Relaxed crystal structures

Sc2Hf3N4 (C2/m), relaxed in r2SCAN:
{"group": "C2/m", "cell": {"a": 10.123, "b": 4.482, "c": 7.215, "beta": 135.23}, "sites": [["Hf", "2b", 0, 0.5, 0], ["Hf", "4i", 0.1066, 0, 0.4179], ["Sc", "4i", 0.3091, 0, 0.2006], ["N", "4i", 0.1996, 0, 0.7954], ["N", "4i", 0.4003, 0, 0.6001]]}

Sc2Hf3N4 (P-3m1), relaxed in r2SCAN:
{"group": "P-3m1", "cell": {"a": 3.208, "c": 13.132}, "sites": [["Hf", "2d", "1/3", "2/3", 0.1996], ["Hf", "1a", 0, 0, 0], ["Sc", "2d", "1/3", "2/3", 0.6092], ["N", "2c", 0, 0, 0.2959], ["N", "2d", "1/3", "2/3", 0.9022]]}

Hf2TiN3 (I4/mmm), relaxed in OFR2:
{"group": "I4/mmm", "cell": {"a": 3.135, "c": 13.363}, "sites": [["Hf", "4e", 0, 0, 0.3404], ["Ti", "2a", 0, 0, 0], ["N", "2b", 0, 0, 0.5], ["N", "4e", 0, 0, 0.1672]]}

Hf2TiN3 (P-3m1), relaxed in OFR2:
{"group": "P-3m1", "cell": {"a": 3.14, "c": 7.62}, "sites": [["Ti", "1a", 0, 0, 0], ["Hf", "2d", "1/3", "2/3", 0.6755], ["N", "2d", "1/3", "2/3", 0.1568], ["N", "1b", 0, 0, 0.5]]}
